Relaxed surfaces of Bi24As2O41 (P222)

Miller indices refer to the conventional cell with roughly a = 10.3 Å, b = 10.3 Å, c = 10.3 Å. A slab's termination, or an adsorbate's site, needn't be the most stable one. Unless it was free, the lattice is the bulk crystal's, which may come from another functional.

A (111) slab (4 As, 48 Bi and 82 O atoms), relaxed in r2SCAN with the first 46 atoms held:
134
Lattice="14.529 0 0 -7.2679 12.6201 0 0 0 26.8943" pbc="T T F"
O 7.269 12.584 11.314
O -0.022 3.409 11.83
O -4.337 10.886 11.818
O 4.331 10.909 11.785
Bi 10.878 0.55 11.891
Bi 2.108 2.946 11.99
Bi 8.744 9.273 11.969
O 4.665 3.607 12.226
O 9.068 2.189 12.283
O 8.058 6.749 12.258
O 4.592 0.475 12.408
O 11.82 3.686 12.444
O 5.461 8.43 12.412
As 0 0 13.014
Bi 5.833 2.094 13.075
Bi 9.792 3.947 13.175
Bi 6.206 6.541 13.198
Bi 1.055 6.561 13.17
Bi -2.143 8.45 13.17
Bi 1.153 10.368 13.179
O 1.37 0.829 13.588
O 13.159 0.82 13.601
O 0.004 8.425 13.622
O 7.254 11.007 13.554
Bi -1.073 3.583 13.724
O 1.919 4.121 13.713
O -0.797 5.746 13.683
O -4.679 8.865 13.683
O 2.719 9.084 13.702
Bi 4.729 9.918 13.692
O -1.86 10.462 13.702
O 2.669 12.209 13.666
Bi -3.617 11.748 13.911
O 7.272 4.237 14.284
O 4.353 2.523 14.782
O 10.176 2.515 14.793
O 7.257 7.595 14.801
Bi 8.696 0.764 14.965
Bi 3.649 4.586 14.951
Bi 9.404 7.179 14.976
O 1.8 6.458 15.214
O -2.589 7.801 15.194
O 0.767 11.05 15.177
O 5.461 0.05 15.321
O 11.768 4.739 15.377
O 4.542 7.893 15.394
O -0.252 0.591 7.105
Bi 1.497 2.25 7.261
Bi -6.295 11.382 7.274
Bi 12.275 0.055 7.42
Bi 11.272 4.188 7.832
O 2.309 0.455 7.888
O 6.247 10.843 7.873
O 11.998 2.161 8.132
O 2.928 3.625 8.084
O 0.16 8.335 8.161
O 9.453 4.084 8.7
Bi 1.805 5.207 8.895
O -3.015 6.684 8.938
O 0.074 11.849 8.876
O 3.573 6.312 8.965
O 0.584 2.737 9.106
Bi -3.292 8.81 9.107
O -5.626 10.765 9.212
Bi 1.942 11.07 9.171
O 4.373 9.18 9.419
O -2.787 11.619 9.48
O 4.762 12.361 9.505
O -1.958 4.281 9.561
As 0.034 8.355 9.789
Bi -1.177 2.296 10.096
Bi 5.823 10.568 10.105
Bi 8.292 2.305 10.172
Bi 4.876 4.381 10.179
Bi 8.432 5.921 10.219
Bi -4.615 12.37 10.177
O -1.508 8.966 10.363
O 1.185 9.474 10.481
O 0.237 6.903 10.624
Bi -1.108 11.942 10.65
O 7.346 4.149 10.709
Bi 3.78 7.654 10.65
O 6.399 1.509 10.751
O 2.626 4.67 10.806
Bi -2.464 5.86 10.838
O -4.361 8.178 10.757
O 1.968 12.439 10.769
O 5.471 6.272 10.886
O 10.089 5.136 11.171
As 7.286 4.189 15.963
Bi 12.337 0.038 16.119
Bi 1.155 1.882 16.091
Bi -1.418 6.354 16.101
Bi -1.203 10.601 16.076
Bi -6.129 10.777 16.224
O 7.305 2.554 16.448
O 2.486 3.747 16.507
O 8.763 4.902 16.462
O 5.931 4.987 16.546
Bi 2.683 7.89 16.465
O 14.476 0.056 16.634
Bi 10.621 3.509 16.615
O 9.888 0.484 16.674
Bi 5.09 1.623 16.678
O 9.063 8.393 16.651
O 6.469 9.947 16.702
O -3.511 10.508 16.693
Bi 6.073 7.611 16.79
O 12.55 2.066 16.857
O 2.797 0.872 16.981
O -0.11 8.25 17.345
O 3.472 6.184 17.483
O -0.145 11.729 17.692
O -2.864 6.621 17.777
Bi 2.091 11.494 18.047
O 4.715 11.984 18.143
O 0.706 2.469 18.175
O 4.679 8.786 18.248
Bi -4.153 9.233 18.151
O -5.826 10.611 18.326
Bi 2.338 4.63 18.386
Bi 5.915 10.335 18.739
Bi -1.216 2.164 18.82
O -1.582 4.226 18.825
O 4.893 0.404 18.931
As -0.381 8.637 18.962
Bi 2.924 1.038 19.13
O 3.556 3.04 19.064
O -1.77 9.612 19.137
Bi -2.371 5.964 19.623
O 0.815 9.602 19.629
O 1.388 12.569 19.649
Bi -0.652 11.789 19.733
O -0.592 7.131 19.806
